AgMg4As3 (P-6m2)

This crystal was derived from CuZn4As3 (P-6m2; itself a randomly generated crystal) by replacing Zn by Cd, then replacing Cd by Mg, then replacing Cu by Ag.

How was it computed?
GPAW relaxed the cell in PBEsol, with GPAW's PBE PAW data sets, plane waves to 550 eV, Gaussian smearing of 0.1 eV. That geometry also served for r2SCAN (VASP). A copy was also relaxed with the machine-learned potential PET-OMAD-S.

Computing times, on virtual CPUs of a shared server
Method | k-points | One run
PBEsol (GPAW) | 10×10×4 | 2.3 min on 2 CPUs
r2SCAN (VASP) | 10×10×4 | not given
PET-OMAD-S | n/a | under 1 s on 1 CPU
One run is the wall time to compute the 8-atom cell from scratch, at fixed geometry with those k-points, plus any analysis of its bands, orbitals and charges, which differs between methods.

A machine-learned potential finds that this structure, once disturbed, distorts and gains at least 218 meV per atom. The density of states is a broadened average over interpolated bands, and can be 20% or more from the value at the Fermi level itself.

Where are the atoms?
The crystal is hexagonal, P-6m2 (No. 187), with a = 4.566 Å, c = 9.696 Å. Its sites are Ag 1f (2/3, 1/3, 1/2); Mg 1a (0, 0, 0), 2h (1/3, 2/3, 0.229), 1b (0, 0, 1/2); As 2i (2/3, 1/3, 0.174), 1d (1/3, 2/3, 1/2).

What does the calculation predict?
Formation energy (eV/atom): PBEsol gives −0.208, PET-OMAD-S gives −0.215
Volume per atom (Å³): PBEsol gives 21.89, PET-OMAD-S gives 21.87
Density of states at E_F (states/eV per atom): PBEsol gives 0.26, r2SCAN gives 0.17

It has no band gap in PBEsol. Local-orbital revPBE in the program SIESTA disagrees on the volume per atom, giving 23.66 Å³.

What is known of its stability?
At 0 K, PET-OMAD-S finds it unstable, with imaginary vibration at the zone centre (down to 115i cm⁻¹).